Relaxed structures: Cmmm Ta5B6(010) on I4/mcm Hf2Si(001)

4 cells of Ta5B6(010) on 1 of Hf2Si(001), with [001] along [100]; the film is strained by +4.1% and −0.4% in the plane and −0.6% along its normal. The learned potential PET-MAD placed the film on the substrate, for up to three pairs of terminations. DFT then relaxed up to 6 Å on each side of the interface, with the rest of the substrate held and the rest of the film rigid, and the same atoms of each slab alone.

The interface (48 B, 20 Hf, 10 Si and 40 Ta atoms), relaxed in r2SCAN+rVV10:
118
Lattice="6.5379 0 0 0 6.5379 0 0 0 48" pbc="T T F"
Si 6.536 0.005 6.812
Si 3.271 3.27 6.811
Hf 1.094 4.365 7.948
Hf 4.362 5.445 7.949
Hf 2.174 1.095 7.951
Hf 5.445 2.179 7.957
Si 0.001 0 9.261
Si 3.267 3.271 9.261
Hf 4.286 1.019 10.534
Hf 1.018 2.25 10.536
Hf 5.519 4.287 10.534
Hf 2.249 5.52 10.537
Si 0 0 11.847
Si 3.269 3.269 11.847
Hf 2.246 1.023 13.136
Hf 5.515 2.246 13.136
Hf 1.023 4.292 13.136
Hf 4.292 5.515 13.136
Si 6.532 0 14.418
Si 3.264 3.272 14.418
Hf 4.286 1.031 15.723
Hf 1.016 2.244 15.723
Hf 5.496 4.303 15.731
Hf 2.228 5.509 15.73
Si 3.258 3.28 16.997
Si 6.525 6.533 16.997
Hf 2.211 1.05 18.226
Hf 5.487 2.229 18.227
Hf 1.01 4.279 18.239
Hf 4.273 5.538 18.241
B 6.419 0.039 19.794
B 3.146 3.273 19.794
B 6.419 3.317 20.072
B 3.159 6.53 20.074
Ta 4.739 1.581 20.87
Ta 1.468 1.73 20.866
Ta 4.825 4.866 20.911
Ta 1.559 4.984 20.904
B 6.422 0.025 21.651
B 3.152 3.285 21.651
B 3.147 0.019 21.757
B 6.415 3.293 21.756
B 6.404 1.648 22.715
B 3.135 1.666 22.715
B 3.162 4.917 22.73
B 6.431 4.934 22.729
Ta 1.511 0.024 23.435
Ta 4.787 0.024 23.436
Ta 1.517 3.289 23.436
Ta 4.78 3.289 23.436
Ta 3.15 1.657 25.228
Ta 6.419 1.657 25.228
Ta 3.15 4.926 25.228
Ta 6.419 4.926 25.228
B 1.516 0.021 25.934
B 4.785 0.021 25.934
B 1.516 3.29 25.934
B 4.785 3.29 25.934
B 1.516 1.656 27.019
B 4.785 1.656 27.019
B 1.516 4.925 27.019
B 4.785 4.925 27.019
Ta 3.151 0.021 27.725
Ta 6.42 0.021 27.725
Ta 3.151 3.29 27.725
Ta 6.42 3.29 27.725
Ta 1.515 1.656 29.522
Ta 4.784 1.656 29.522
Ta 1.515 4.925 29.522
Ta 4.784 4.925 29.522
B 3.15 0.021 30.229
B 6.419 0.021 30.229
B 3.15 3.29 30.229
B 6.419 3.29 30.229
B 3.151 1.656 31.209
B 6.42 1.656 31.209
B 3.151 4.925 31.209
B 6.42 4.925 31.209
Ta 1.518 0.022 32.094
Ta 4.787 0.022 32.094
Ta 1.518 3.291 32.094
Ta 4.787 3.291 32.094
B 3.151 1.656 32.981
B 6.42 1.656 32.981
B 3.151 4.925 32.981
B 6.42 4.925 32.981
B 3.15 0.022 33.96
B 6.419 0.022 33.96
B 3.15 3.291 33.96
B 6.419 3.291 33.96
Ta 1.516 1.656 34.667
Ta 4.785 1.656 34.667
Ta 1.516 4.925 34.667
Ta 4.785 4.925 34.667
Ta 3.151 0.021 36.462
Ta 6.42 0.021 36.462
Ta 3.151 3.29 36.462
Ta 6.42 3.29 36.462
B 1.516 1.655 37.148
B 4.785 1.655 37.148
B 1.516 4.924 37.148
B 4.785 4.924 37.148
B 1.517 0.019 38.27
B 4.786 0.019 38.27
B 1.517 3.288 38.27
B 4.786 3.288 38.27
Ta 3.151 1.653 38.911
Ta 6.42 1.653 38.911
Ta 3.151 4.922 38.911
Ta 6.42 4.922 38.911
Ta 1.516 0.019 40.816
Ta 4.785 0.019 40.816
Ta 1.516 3.287 40.816
Ta 4.785 3.287 40.816
B 3.151 1.653 41.179
B 6.42 1.653 41.179
B 3.151 4.922 41.179
B 6.42 4.922 41.179

The strained slab of Cmmm Ta5B6(010) alone (48 B and 40 Ta atoms), relaxed in r2SCAN+rVV10:
88
Lattice="6.5379 0 0 0 6.5379 0 0 0 34.56" pbc="T T F"
B 3.089 0.038 6.713
B 6.358 0.038 6.713
B 3.089 3.307 6.713
B 6.358 3.307 6.713
Ta 1.455 1.672 7.44
Ta 4.724 1.672 7.44
Ta 1.455 4.941 7.44
Ta 4.724 4.941 7.44
B 3.089 0.038 8.409
B 6.358 0.038 8.409
B 3.089 3.307 8.409
B 6.358 3.307 8.409
B 3.089 1.672 9.381
B 6.358 1.672 9.381
B 3.089 4.941 9.381
B 6.358 4.941 9.381
Ta 1.455 0.038 10.089
Ta 4.724 0.038 10.089
Ta 1.455 3.307 10.089
Ta 4.724 3.307 10.089
Ta 3.089 1.673 11.879
Ta 6.358 1.673 11.879
Ta 3.089 4.942 11.879
Ta 6.358 4.942 11.879
B 1.455 0.037 12.585
B 4.724 0.037 12.585
B 1.455 3.305 12.585
B 4.724 3.305 12.585
B 1.455 1.672 13.671
B 4.724 1.672 13.671
B 1.455 4.941 13.671
B 4.724 4.941 13.671
Ta 3.09 0.037 14.376
Ta 6.359 0.037 14.376
Ta 3.09 3.306 14.376
Ta 6.359 3.306 14.376
Ta 1.454 1.672 16.174
Ta 4.723 1.672 16.174
Ta 1.454 4.941 16.174
Ta 4.723 4.941 16.174
B 3.089 0.036 16.88
B 6.358 0.036 16.88
B 3.089 3.305 16.88
B 6.358 3.305 16.88
B 3.09 1.672 17.86
B 6.359 1.672 17.86
B 3.09 4.941 17.86
B 6.359 4.941 17.86
Ta 1.457 0.038 18.745
Ta 4.726 0.038 18.745
Ta 1.457 3.307 18.745
Ta 4.726 3.307 18.745
B 3.09 1.672 19.632
B 6.359 1.672 19.632
B 3.09 4.941 19.632
B 6.359 4.941 19.632
B 3.089 0.038 20.612
B 6.358 0.038 20.612
B 3.089 3.307 20.612
B 6.358 3.307 20.612
Ta 1.455 1.672 21.318
Ta 4.724 1.672 21.318
Ta 1.455 4.941 21.318
Ta 4.724 4.941 21.318
Ta 3.09 0.037 23.113
Ta 6.359 0.037 23.113
Ta 3.09 3.306 23.113
Ta 6.359 3.306 23.113
B 1.456 1.67 23.8
B 4.724 1.67 23.8
B 1.456 4.939 23.8
B 4.724 4.939 23.8
B 1.456 0.035 24.921
B 4.725 0.035 24.921
B 1.456 3.304 24.921
B 4.725 3.304 24.921
Ta 3.091 1.669 25.562
Ta 6.359 1.669 25.562
Ta 3.091 4.938 25.562
Ta 6.359 4.938 25.562
Ta 1.456 0.034 27.468
Ta 4.724 0.034 27.468
Ta 1.456 3.303 27.468
Ta 4.724 3.303 27.468
B 3.09 1.669 27.831
B 6.359 1.669 27.831
B 3.09 4.938 27.831
B 6.359 4.938 27.831

The interface (48 B, 20 Hf, 10 Si and 40 Ta atoms), relaxed in r2SCAN+rVV10:
118
Lattice="6.5379 0 0 0 6.5379 0 0 0 48" pbc="T T F"
Si 3.275 3.272 6.67
Hf 2.204 1.096 7.881
Hf 5.445 2.21 7.888
Hf 1.098 4.335 7.881
Hf 4.327 5.446 7.886
Si 0.001 0 9.079
Si 3.268 3.27 9.141
Hf 4.293 1.018 10.381
Hf 1.019 2.244 10.384
Hf 5.521 4.294 10.383
Hf 2.244 5.521 10.386
Si 0.001 0 11.68
Si 3.271 3.269 11.713
Hf 2.246 1.023 12.987
Hf 5.515 2.246 12.987
Hf 1.023 4.292 12.987
Hf 4.292 5.515 12.987
Si 3.269 3.269 14.23
Si 0 0 14.262
Hf 4.28 1.018 15.534
Hf 1.022 2.251 15.547
Hf 5.514 4.287 15.548
Hf 2.257 5.52 15.535
Si 6.537 0 16.797
Si 3.268 3.268 16.792
Hf 1.972 1.14 18.238
Hf 5.394 2.017 18.214
Hf 1.142 4.523 18.214
Hf 4.565 5.395 18.238
Si 3.266 3.268 19.102
B 3.349 1.563 20.148
B 3.175 4.977 20.144
B 0.064 1.609 20.156
B 6.461 4.925 20.154
Ta 4.921 0.008 21.021
Ta 1.584 3.253 21.043
Ta 4.941 3.283 21.046
Ta 1.604 6.528 21.021
B 0.002 1.63 21.883
B 3.274 1.628 21.881
B 3.251 4.908 21.879
B 6.523 4.906 21.882
B 3.262 3.268 22.867
B 6.532 3.268 22.909
B 3.262 6.537 22.86
B 6.531 6.537 22.889
Ta 1.637 1.633 23.593
Ta 4.899 1.627 23.59
Ta 1.626 4.909 23.59
Ta 4.888 4.903 23.593
Ta 3.262 -0.001 25.386
Ta 6.531 -0.001 25.386
Ta 3.262 3.268 25.386
Ta 6.531 3.268 25.386
B 1.628 1.632 26.093
B 4.897 1.632 26.093
B 1.628 4.901 26.093
B 4.897 4.901 26.093
B 1.628 3.267 27.178
B 4.897 3.267 27.178
B 1.628 6.536 27.178
B 4.897 6.536 27.178
Ta 3.263 1.633 27.883
Ta 6.532 1.633 27.883
Ta 3.263 4.902 27.883
Ta 6.532 4.902 27.883
Ta 1.627 3.268 29.681
Ta 4.896 3.268 29.681
Ta 1.627 6.537 29.681
Ta 4.896 6.537 29.681
B 3.263 1.632 30.387
B 6.531 1.632 30.387
B 3.263 4.901 30.387
B 6.531 4.901 30.387
B 3.263 3.268 31.367
B 6.532 3.268 31.367
B 3.263 6.537 31.367
B 6.532 6.537 31.367
Ta 1.63 1.634 32.253
Ta 4.899 1.634 32.253
Ta 1.63 4.902 32.253
Ta 4.899 4.902 32.253
B 3.264 3.268 33.14
B 6.533 3.268 33.14
B 3.264 6.537 33.14
B 6.533 6.537 33.14
B 3.262 1.634 34.119
B 6.531 1.634 34.119
B 3.262 4.903 34.119
B 6.531 4.903 34.119
Ta 1.628 3.268 34.825
Ta 4.897 3.268 34.825
Ta 1.628 6.537 34.825
Ta 4.897 6.537 34.825
Ta 3.263 1.632 36.62
Ta 6.532 1.632 36.62
Ta 3.263 4.901 36.62
Ta 6.532 4.901 36.62
B 1.629 3.266 37.307
B 4.898 3.266 37.307
B 1.629 6.535 37.307
B 4.898 6.535 37.307
B 1.629 1.631 38.428
B 4.898 1.631 38.428
B 1.629 4.899 38.428
B 4.898 4.899 38.428
Ta 3.264 3.265 39.069
Ta 6.533 3.265 39.069
Ta 3.264 6.534 39.069
Ta 6.533 6.534 39.069
Ta 1.629 1.63 40.975
Ta 4.898 1.63 40.975
Ta 1.629 4.899 40.975
Ta 4.898 4.899 40.975
B 3.264 3.264 41.338
B 6.532 3.264 41.338
B 3.264 6.533 41.338
B 6.532 6.533 41.338

The interface (48 B, 20 Hf, 10 Si and 40 Ta atoms), relaxed in r2SCAN+rVV10:
118
Lattice="6.5379 0 0 0 6.5379 0 0 0 48" pbc="T T F"
Si 6.536 0.005 6.819
Si 3.271 3.27 6.818
Hf 2.174 1.095 7.957
Hf 5.445 2.179 7.963
Hf 1.094 4.365 7.954
Hf 4.362 5.445 7.956
Si 0.001 0 9.268
Si 3.267 3.271 9.268
Hf 4.286 1.019 10.54
Hf 1.018 2.25 10.542
Hf 5.519 4.287 10.541
Hf 2.249 5.52 10.543
Si 0 0 11.853
Si 3.269 3.269 11.853
Hf 2.246 1.023 13.143
Hf 5.515 2.246 13.143
Hf 1.023 4.292 13.143
Hf 4.292 5.515 13.143
Si 3.265 3.275 14.421
Si 6.535 6.529 14.421
Hf 4.287 1.023 15.713
Hf 1.016 2.243 15.713
Hf 5.506 4.292 15.719
Hf 2.237 5.511 15.721
Si 3.255 3.284 17.033
Si 6.527 6.516 17.033
Hf 2.191 1.098 18.226
Hf 5.454 2.16 18.218
Hf 1.029 4.316 18.288
Hf 4.297 5.487 18.285
B 4.387 1.497 20.199
B 1.128 1.67 20.235
B 1.191 4.856 20.473
B 4.464 4.859 20.456
Ta 2.859 3.214 20.721
Ta 6.126 6.51 20.722
Ta 6.068 3.285 20.792
Ta 2.788 6.43 20.792
Ta 1.167 1.6 22.628
Ta 4.436 1.576 22.618
Ta 1.173 4.855 22.713
Ta 4.444 4.857 22.707
B 2.805 3.219 23.308
B 6.073 3.208 23.318
B 2.805 6.505 23.317
B 6.073 6.494 23.308
B 2.809 1.591 24.324
B 6.075 1.583 24.324
B 2.807 4.854 24.355
B 6.073 4.856 24.355
Ta 1.17 3.212 25.234
Ta 4.437 3.218 25.231
Ta 1.168 6.493 25.232
Ta 4.439 6.499 25.233
B 2.806 1.587 26.11
B 6.075 1.587 26.11
B 2.806 4.856 26.11
B 6.075 4.856 26.11
B 2.804 3.222 27.089
B 6.073 3.222 27.089
B 2.804 6.491 27.089
B 6.073 6.491 27.089
Ta 1.17 1.587 27.795
Ta 4.439 1.587 27.795
Ta 1.17 4.856 27.795
Ta 4.439 4.856 27.795
Ta 2.804 3.222 29.593
Ta 6.073 3.222 29.593
Ta 2.804 6.491 29.593
Ta 6.073 6.491 29.593
B 1.17 1.586 30.299
B 4.439 1.586 30.299
B 1.17 4.855 30.299
B 4.439 4.855 30.299
B 1.171 3.221 31.384
B 4.439 3.221 31.384
B 1.171 6.49 31.384
B 4.439 6.49 31.384
Ta 2.805 1.586 32.09
Ta 6.074 1.586 32.09
Ta 2.805 4.855 32.09
Ta 6.074 4.855 32.09
Ta 1.169 3.221 33.887
Ta 4.438 3.221 33.887
Ta 1.169 6.49 33.887
Ta 4.438 6.49 33.887
B 2.804 1.585 34.593
B 6.073 1.585 34.593
B 2.804 4.854 34.593
B 6.073 4.854 34.593
B 2.805 3.221 35.574
B 6.074 3.221 35.574
B 2.805 6.49 35.574
B 6.074 6.49 35.574
Ta 1.172 1.587 36.459
Ta 4.441 1.587 36.459
Ta 1.172 4.856 36.459
Ta 4.441 4.856 36.459
B 2.805 3.22 37.327
B 6.074 3.22 37.327
B 2.805 6.489 37.327
B 6.074 6.489 37.327
B 2.805 1.587 38.352
B 6.074 1.587 38.352
B 2.805 4.856 38.352
B 6.074 4.856 38.352
Ta 1.171 3.222 38.989
Ta 4.44 3.222 38.989
Ta 1.171 6.491 38.989
Ta 4.44 6.491 38.989
Ta 2.806 1.587 40.882
Ta 6.075 1.587 40.882
Ta 2.806 4.856 40.882
Ta 6.075 4.856 40.882
B 1.172 3.222 41.249
B 4.441 3.222 41.249
B 1.172 6.491 41.249
B 4.441 6.491 41.249

The strained slab of Cmmm Ta5B6(010) alone (48 B and 40 Ta atoms), relaxed in r2SCAN+rVV10:
88
Lattice="6.5379 0 0 0 6.5379 0 0 0 34.56" pbc="T T F"
B 1.134 1.578 6.779
B 4.403 1.578 6.779
B 1.134 4.847 6.779
B 4.403 4.847 6.779
Ta 2.769 3.213 7.202
Ta 6.038 3.213 7.202
Ta 2.769 6.482 7.202
Ta 6.038 6.482 7.202
Ta 1.134 1.578 9.109
Ta 4.403 1.578 9.109
Ta 1.134 4.847 9.109
Ta 4.403 4.847 9.109
B 2.769 3.213 9.739
B 6.038 3.213 9.739
B 2.769 6.482 9.739
B 6.038 6.482 9.739
B 2.769 1.578 10.773
B 6.038 1.578 10.773
B 2.769 4.847 10.773
B 6.038 4.847 10.773
Ta 1.134 3.213 11.664
Ta 4.403 3.213 11.663
Ta 1.134 6.482 11.664
Ta 4.403 6.482 11.664
B 2.769 1.578 12.543
B 6.038 1.578 12.543
B 2.769 4.847 12.543
B 6.038 4.847 12.543
B 2.768 3.213 13.523
B 6.037 3.213 13.523
B 2.768 6.482 13.523
B 6.037 6.482 13.523
Ta 1.134 1.578 14.229
Ta 4.402 1.578 14.229
Ta 1.134 4.847 14.229
Ta 4.402 4.847 14.229
Ta 2.768 3.213 16.026
Ta 6.037 3.213 16.026
Ta 2.768 6.482 16.026
Ta 6.037 6.482 16.026
B 1.134 1.577 16.733
B 4.403 1.577 16.733
B 1.134 4.846 16.733
B 4.403 4.846 16.733
B 1.134 3.212 17.818
B 4.403 3.212 17.818
B 1.134 6.481 17.818
B 4.403 6.481 17.818
Ta 2.769 1.578 18.523
Ta 6.038 1.578 18.523
Ta 2.769 4.847 18.523
Ta 6.038 4.847 18.523
Ta 1.133 3.213 20.321
Ta 4.402 3.213 20.321
Ta 1.133 6.482 20.321
Ta 4.402 6.482 20.321
B 2.768 1.577 21.027
B 6.037 1.577 21.027
B 2.768 4.846 21.027
B 6.037 4.846 21.027
B 2.769 3.213 22.007
B 6.038 3.213 22.007
B 2.769 6.482 22.007
B 6.038 6.482 22.007
Ta 1.136 1.579 22.893
Ta 4.405 1.579 22.893
Ta 1.136 4.848 22.893
Ta 4.405 4.848 22.893
B 2.769 3.212 23.761
B 6.038 3.212 23.761
B 2.769 6.481 23.761
B 6.038 6.481 23.761
B 2.768 1.579 24.786
B 6.037 1.579 24.786
B 2.768 4.848 24.786
B 6.037 4.848 24.786
Ta 1.135 3.213 25.423
Ta 4.404 3.213 25.423
Ta 1.135 6.482 25.423
Ta 4.404 6.482 25.423
Ta 2.769 1.579 27.316
Ta 6.038 1.579 27.316
Ta 2.769 4.848 27.316
Ta 6.038 4.848 27.316
B 1.135 3.213 27.683
B 4.404 3.213 27.683
B 1.135 6.482 27.683
B 4.404 6.482 27.683
